Relaxed structures: bilayer AgIO3

The layers stand free in vacuum.

One layer alone (4 Ag, 4 I and 12 O atoms), relaxed in r2SCAN+rVV10:
20
Lattice="5.3599 0 0 0 7.3203 0 0 0 27" pbc="T T F"
O 4.406 0.239 14.823
O 1.665 1.189 14.821
I 0.45 2.544 14.779
O 1.666 3.899 14.821
O 4.406 4.849 14.823
I 0.261 6.204 14.779
O 5.229 2.544 16.51
O 0.845 6.204 16.51
Ag 3.034 0.711 16.667
Ag 3.035 4.372 16.667
Ag 0.354 0.716 17.955
Ag 0.355 4.377 17.955
O 2.55 2.541 18.111
O 3.523 6.201 18.112
O 1.722 0.233 19.8
O 4.342 1.183 19.802
I 3.131 2.542 19.843
O 4.349 3.894 19.801
O 1.729 4.843 19.8
I 2.941 6.202 19.843
